Relaxed structures from a DFT study of interstitial H in amorphous InGaZnO4 of low density (5.53 g/cm³)

They can include metastable forms and reference structures, such as a clean host or a free molecule. Learned potentials proposed many of the starting structures, and made any amorphous part.

A periodic cell (Ga24HIn24O96Zn24, charge -1), relaxed in r2SCAN:
169
Lattice="13.1285 0 0 0 13.1285 0 0 0 13.1285" pbc="T T T"
Ga 11.534 0.299 0.083
Zn 6.19 3.547 0.132
O 1.668 11.783 0.054
O 7.772 0.091 0.15
O 2.798 2.299 0.151
O 1.305 7.576 0.253
Zn 13.113 10.691 0.329
Zn 1.491 0.709 0.388
O 11.198 11.556 0.374
In 5.718 9.916 0.536
Zn 9.771 10.089 0.735
Ga 6.106 0.364 0.787
O 0.461 4.102 0.8
In 10.027 6.564 0.802
O 6.096 7.964 0.849
O 3.564 9.629 0.86
O 2.813 5.34 1
O 5.224 11.887 1.01
O 12.886 0.983 1.148
O 5.835 5.185 1.144
O 10.715 8.542 1.087
O 7.897 10.552 1.11
Zn 9.394 2.854 1.218
O 10.611 4.478 1.293
Ga 2.135 8.668 1.506
In 3.244 11.584 1.559
Zn 1.015 6.053 1.667
Zn 4.001 1.897 1.846
Zn 12.975 2.62 1.999
O 0.585 9.751 1.996
O 2.679 0.407 2.066
Ga 4.261 5.132 2.147
Zn 12.153 8.46 2.27
O 5.811 1.171 2.412
O 8.787 6.495 2.418
In 6.733 6.892 2.557
O 12.795 6.675 2.816
O 3.96 3.495 2.909
O 2.367 7.63 2.981
O 9.54 2.702 3.096
In 7.751 10.708 3.199
Zn 10.832 4.186 3.355
O 4.78 6.41 3.361
O 12.668 3.539 3.539
O 3.039 10.895 3.536
O 7.198 8.757 3.556
Zn 1.805 0.201 3.766
O 5.913 11.545 3.831
Zn 1.179 10.283 3.933
Ga 6.059 0.289 3.991
O 11.109 8.159 4.175
Ga 3.615 7.522 4.29
O 7.839 0.32 4.416
In 9.373 6.875 4.369
O 9.394 10.925 4.38
O 1.844 1.923 4.515
Ga 8.891 1.866 4.548
Ga 12.762 7.299 4.547
O 7.291 6.241 4.608
Ga 4.455 10.721 4.685
O 0.824 12.043 4.701
In 3.708 3 4.914
O 10.448 5.21 4.944
O 4.683 0.999 4.981
Ga 0.6 3.188 4.973
O 0.702 8.745 4.971
O 4.659 8.902 4.998
Zn 10.279 9.523 5.32
O 2.026 4.278 5.497
Ga 7.081 4.696 5.503
O 10.161 0.987 5.573
O 7.896 3.001 5.618
In 6.726 8.506 5.56
Zn 9.185 12.419 5.584
O 5.284 4.309 5.731
O 13.046 6.202 6.002
O 3.098 6.864 5.997
O 8.824 8.151 6.015
O 4.413 11.574 6.314
O 12.595 3.172 6.412
Ga 1.662 5.771 6.442
Ga 1.08 12.293 6.517
Ga 4.181 0.37 6.663
Zn 0.36 9.333 6.729
O 6.959 10.364 6.661
In 11.402 4.95 6.801
O 11.525 9.77 6.767
O 2.371 0.342 7.062
In 11.442 1.558 7.071
O 3.893 2.452 7.077
O 12.598 12.913 7.148
O 7.822 5.02 7.181
O 1.56 10.703 7.282
O 6.282 7.598 7.405
O 9.457 11.737 7.42
Ga 8.249 3.149 7.54
Ga 5.142 3.766 7.488
O 10.096 3.327 7.686
In 4.352 7.042 7.703
Ga 5.747 11.394 7.7
Zn 11.379 11.572 7.666
Zn 2.218 2.084 7.841
O 10.553 6.686 7.849
In 8.326 6.929 7.8
Ga 8.324 10.38 7.935
O 5.35 0.093 8.081
H 8.478 1.179 8.067
O 6.554 2.951 8.287
O 1.631 5.74 8.313
O 4.501 5.134 8.534
In 11.128 8.658 8.511
O 0.177 8.576 8.6
Zn 2.909 10.274 8.563
O 3.063 8.247 8.79
O 8.968 8.884 8.807
O 11.981 4.832 8.987
O 1.046 2.598 9.079
Ga 1.471 7.401 9.128
O 4.751 10.58 9.1
O 7.242 11.35 9.094
Zn 8.323 13.071 9.14
O 11.477 1.299 9.164
Zn 5.829 1.578 9.39
O 11.603 10.631 9.397
Ga 10.687 6.014 9.716
In 10.758 3.111 9.79
O 8.765 6.173 9.757
In 0.742 4.478 9.876
Zn 0.277 10.11 9.976
Zn 5.799 9.375 10.105
O 1.943 10.924 10.185
O 4.316 2.532 10.335
O 8.738 2.836 10.253
In 0.064 1.251 10.372
O 11.073 7.677 10.503
Zn 5.519 12.126 10.454
O 6.86 0.487 10.583
In 4.332 4.642 10.554
O 0.829 6.852 10.784
O 6.71 7.95 10.78
In 8.793 8.061 10.949
O 9.328 12.62 10.903
O 12.636 3.163 11.2
O 10.452 4.764 11.185
In 10.977 11.279 11.246
In 8.319 4.654 11.307
O 1.821 0.795 11.411
O 2.28 4.554 11.366
O 4.176 6.571 11.429
Ga 2.342 12.113 11.449
O 6.216 4.701 11.527
O 4.069 12.792 11.537
O 12.333 12.899 11.588
O 6.122 10.602 11.701
In 8.51 1.413 11.791
Ga 3.791 1.52 11.776
O 12.714 9.601 11.834
O 9.356 9.924 11.825
Ga 12.609 7.737 11.852
Zn 2.456 6.726 12.118
In 7.94 11.511 12.076
In 6.068 6.671 12.383
O 8.451 6.548 12.488
In 11.839 4.315 12.743
O 11.928 6.426 12.915
O 10.339 1.655 13.005
O 5.276 1.808 13.037
O 8.068 3.202 12.986
Ga 2.095 3.957 13.106

A periodic cell (Ga24HIn24O96Zn24, charge -1), relaxed in r2SCAN:
169
Lattice="13.1285 0 0 0 13.1285 0 0 0 13.1285" pbc="T T T"
O 1.667 11.791 0.049
Ga 11.536 0.319 0.079
O 2.788 2.292 0.143
Zn 6.174 3.559 0.132
O 7.775 0.111 0.169
O 1.28 7.615 0.235
Zn 13.111 10.696 0.332
Zn 1.493 0.706 0.381
O 11.185 11.574 0.375
In 5.695 9.918 0.536
Zn 9.77 10.059 0.723
Ga 6.096 0.375 0.788
O 0.434 4.061 0.758
In 10.06 6.544 0.801
O 6.107 7.975 0.84
O 2.804 5.384 0.898
O 3.542 9.62 0.871
O 10.767 8.525 1.008
O 5.221 11.891 1.014
O 12.891 0.987 1.148
O 5.817 5.205 1.133
O 7.911 10.554 1.114
Zn 9.351 2.861 1.246
O 10.597 4.472 1.31
Zn 0.568 6.04 1.332
Ga 2.105 8.654 1.537
In 3.235 11.58 1.562
Zn 3.987 1.91 1.846
Zn 13.005 2.594 2.04
O 0.563 9.778 2.005
O 2.68 0.408 2.062
Ga 4.205 5.172 2.098
Zn 12.102 8.548 2.329
O 5.804 1.186 2.412
O 8.793 6.533 2.401
In 6.724 6.894 2.551
O 12.75 6.732 2.796
O 3.927 3.532 2.878
O 9.551 2.689 3.109
O 2.337 7.803 3.101
In 7.757 10.709 3.202
O 4.744 6.443 3.317
Zn 10.831 4.178 3.377
O 12.682 3.577 3.531
O 7.2 8.758 3.563
O 3.049 10.945 3.557
Zn 1.823 0.189 3.776
O 5.922 11.55 3.829
Zn 1.21 10.261 3.948
Ga 6.055 0.295 3.986
O 11.095 8.186 4.176
Ga 3.632 7.552 4.31
O 7.834 0.317 4.421
In 9.365 6.888 4.358
O 9.385 10.922 4.405
O 1.839 1.944 4.462
Ga 12.767 7.308 4.536
Ga 8.887 1.856 4.559
O 7.285 6.234 4.585
Ga 4.466 10.736 4.693
O 0.825 12.038 4.704
In 3.71 3.012 4.889
O 10.438 5.223 4.946
O 4.679 1.009 4.972
Ga 0.606 3.203 4.97
O 0.642 8.775 5.008
O 4.679 8.923 5.033
Zn 10.277 9.526 5.353
O 2.036 4.258 5.546
Ga 7.084 4.698 5.494
O 10.157 0.977 5.579
O 7.893 3.001 5.615
In 6.738 8.527 5.575
Zn 9.173 12.414 5.606
O 5.287 4.311 5.717
O 13.052 6.187 5.974
O 3.11 6.868 6.006
O 8.826 8.142 6.022
O 4.429 11.593 6.32
O 12.578 3.173 6.39
Ga 1.668 5.78 6.446
Ga 1.086 12.29 6.516
Ga 4.188 0.387 6.664
O 6.977 10.378 6.682
In 11.402 4.959 6.799
Zn 0.343 9.349 6.768
O 11.505 9.778 6.807
O 2.371 0.359 7.036
In 11.448 1.554 7.062
O 3.901 2.453 7.066
O 7.83 5.027 7.169
O 12.607 12.911 7.159
O 1.569 10.706 7.29
O 6.293 7.605 7.414
Ga 8.246 3.152 7.533
Ga 5.141 3.773 7.476
O 9.454 11.761 7.457
O 10.094 3.331 7.677
In 4.36 7.054 7.711
Ga 5.752 11.406 7.709
Zn 11.38 11.584 7.694
Zn 2.215 2.107 7.813
In 8.334 6.93 7.806
O 10.566 6.697 7.867
Ga 8.332 10.392 7.968
O 5.356 0.105 8.085
H 8.47 1.198 8.075
O 6.553 2.967 8.286
O 1.618 5.748 8.315
O 4.497 5.137 8.524
O 0.18 8.576 8.632
In 11.134 8.661 8.552
Zn 2.914 10.272 8.573
O 3.066 8.249 8.799
O 8.975 8.887 8.828
O 1.019 2.595 9.041
O 11.975 4.824 8.986
O 4.758 10.582 9.103
O 7.242 11.362 9.119
O 11.456 1.278 9.151
Ga 1.48 7.398 9.154
Zn 8.331 13.083 9.151
Zn 5.837 1.589 9.389
O 11.609 10.636 9.421
Ga 10.694 6.01 9.728
In 10.752 3.102 9.769
O 8.773 6.173 9.761
In 0.738 4.47 9.87
Zn 0.281 10.1 10.013
Zn 5.808 9.382 10.114
O 1.949 10.918 10.193
In 0.065 1.229 10.334
O 4.32 2.534 10.329
O 8.739 2.841 10.261
In 4.328 4.643 10.543
Zn 5.531 12.136 10.46
O 6.865 0.504 10.592
O 11.084 7.653 10.555
O 0.842 6.835 10.804
O 6.715 7.952 10.79
O 9.329 12.636 10.929
In 8.795 8.059 10.966
O 12.618 3.127 11.165
O 10.451 4.759 11.194
O 2.28 4.518 11.337
In 8.315 4.66 11.306
In 10.973 11.287 11.262
O 1.822 0.794 11.388
O 4.176 6.575 11.411
Ga 2.35 12.116 11.447
O 6.215 4.704 11.522
O 4.075 12.797 11.539
O 12.331 12.909 11.588
O 6.125 10.61 11.711
In 8.508 1.425 11.8
Ga 3.787 1.524 11.768
O 9.35 9.931 11.822
Ga 12.634 7.717 11.889
O 12.711 9.589 11.851
In 7.941 11.52 12.102
Zn 2.482 6.702 12.171
In 6.056 6.671 12.383
O 8.477 6.543 12.495
In 11.76 4.157 12.739
O 10.378 1.724 12.999
O 5.271 1.817 13.034
O 8.058 3.208 12.998
O 12.043 6.33 12.972
Ga 2.097 3.955 13.091

A periodic cell (Ga24HIn24O96Zn24, charge -1), relaxed in HSE06:
169
Lattice="13.1285 0 0 0 13.1285 0 0 0 13.1285" pbc="T T T"
O 7.746 0.093 0.143
Ga 11.529 0.29 0.09
O 2.779 2.307 0.143
Zn 6.205 3.557 0.136
O 1.681 11.781 0.054
O 1.356 7.561 0.285
Zn 13.126 10.682 0.318
Zn 1.483 0.702 0.391
O 11.207 11.549 0.362
In 5.714 9.918 0.532
Zn 9.791 10.09 0.736
Ga 6.092 0.363 0.796
O 0.45 4.115 0.771
In 10.004 6.575 0.807
O 6.108 7.973 0.843
O 3.579 9.644 0.864
O 2.825 5.295 1.046
O 5.22 11.881 1.011
O 12.877 0.983 1.144
O 10.69 8.532 1.137
O 7.904 10.553 1.12
Zn 9.41 2.861 1.21
O 5.843 5.189 1.159
O 10.617 4.495 1.268
Ga 2.163 8.677 1.511
In 3.249 11.59 1.563
Zn 1.094 6.085 1.725
Zn 3.995 1.897 1.854
Zn 12.963 2.649 1.953
O 0.6 9.744 1.985
O 2.672 0.402 2.064
Ga 4.285 5.11 2.17
Zn 12.18 8.431 2.245
O 5.8 1.15 2.422
O 8.776 6.511 2.422
In 6.729 6.902 2.557
O 12.831 6.678 2.839
O 3.987 3.48 2.941
O 2.389 7.646 2.993
O 9.524 2.721 3.095
In 7.742 10.687 3.198
Zn 10.835 4.175 3.364
O 4.787 6.411 3.362
O 12.658 3.502 3.536
O 3.054 10.891 3.527
O 7.162 8.759 3.564
Zn 1.79 0.219 3.765
O 5.928 11.546 3.844
Zn 1.185 10.284 3.926
Ga 6.06 0.291 4.005
O 11.094 8.132 4.187
Ga 3.63 7.517 4.302
O 7.834 0.347 4.43
In 9.365 6.857 4.374
O 9.38 10.924 4.363
O 1.845 1.925 4.541
Ga 8.886 1.883 4.549
O 7.292 6.228 4.591
Ga 12.749 7.308 4.562
Ga 4.463 10.721 4.682
O 0.839 12.042 4.704
In 3.701 2.995 4.934
O 10.455 5.213 4.948
O 4.693 1.006 5.001
Ga 0.593 3.189 4.969
O 0.682 8.758 4.973
O 4.657 8.905 5.005
Zn 10.271 9.517 5.303
O 2.015 4.284 5.485
Ga 7.06 4.704 5.501
O 10.158 1.009 5.572
O 7.894 3.023 5.612
In 6.718 8.508 5.567
Zn 9.188 12.431 5.562
O 5.273 4.308 5.743
O 13.046 6.205 6.006
O 3.102 6.854 6.003
O 8.805 8.137 6.005
O 4.418 11.578 6.309
O 12.586 3.176 6.407
Ga 1.658 5.768 6.439
Ga 1.068 12.299 6.521
Ga 4.179 0.363 6.666
Zn 0.347 9.353 6.73
O 6.938 10.347 6.677
In 11.402 4.955 6.799
O 11.508 9.768 6.765
O 2.371 0.336 7.061
In 11.439 1.567 7.063
O 3.886 2.464 7.09
O 12.576 12.917 7.124
O 7.812 5.038 7.17
O 1.538 10.719 7.305
O 6.267 7.579 7.39
O 9.448 11.721 7.389
Ga 8.244 3.18 7.518
Ga 5.134 3.775 7.498
O 10.085 3.343 7.687
In 4.344 7.039 7.706
Ga 5.734 11.393 7.707
Zn 11.365 11.571 7.661
O 10.542 6.688 7.842
In 8.316 6.935 7.795
Zn 2.219 2.06 7.861
Ga 8.315 10.388 7.928
O 5.34 0.093 8.086
H 8.492 1.174 8.075
O 6.559 2.965 8.277
O 1.613 5.74 8.31
O 4.497 5.141 8.549
In 11.111 8.664 8.494
O 0.157 8.578 8.598
Zn 2.897 10.27 8.585
O 3.047 8.234 8.776
O 8.959 8.888 8.794
O 11.977 4.842 8.981
O 11.503 1.341 9.149
O 1.071 2.597 9.115
Ga 1.45 7.403 9.112
O 4.745 10.586 9.104
O 7.232 11.348 9.089
Zn 8.294 13.078 9.16
Zn 5.826 1.598 9.385
O 11.583 10.634 9.399
Ga 10.668 6.018 9.693
In 10.75 3.125 9.78
O 8.751 6.183 9.75
In 0.738 4.473 9.863
Zn 0.262 10.121 9.966
Zn 5.827 9.417 10.12
O 1.931 10.924 10.201
O 8.756 2.838 10.284
In 0.049 1.281 10.399
O 4.324 2.558 10.366
O 11.054 7.684 10.472
Zn 5.519 12.149 10.467
O 6.851 0.51 10.584
In 4.338 4.659 10.566
O 0.819 6.883 10.778
O 6.716 7.977 10.803
In 8.788 8.064 10.941
O 9.307 12.61 10.923
O 12.619 3.195 11.199
O 10.449 4.781 11.164
In 10.961 11.293 11.238
In 8.324 4.657 11.311
O 1.799 0.792 11.416
O 2.269 4.582 11.366
O 4.184 6.566 11.449
Ga 2.336 12.124 11.448
O 6.226 4.724 11.533
O 4.054 12.816 11.531
O 12.302 12.917 11.577
O 6.134 10.63 11.719
In 8.506 1.411 11.802
Ga 3.788 1.535 11.792
Ga 12.56 7.75 11.791
O 12.704 9.599 11.825
O 9.359 9.922 11.826
Zn 2.443 6.74 12.092
In 7.952 11.503 12.115
In 6.074 6.685 12.381
O 8.463 6.556 12.476
In 11.848 4.386 12.721
O 11.897 6.476 12.895
O 10.307 1.612 13.03
O 8.072 3.205 12.981
O 5.258 1.819 13.071
Ga 2.089 3.97 13.102
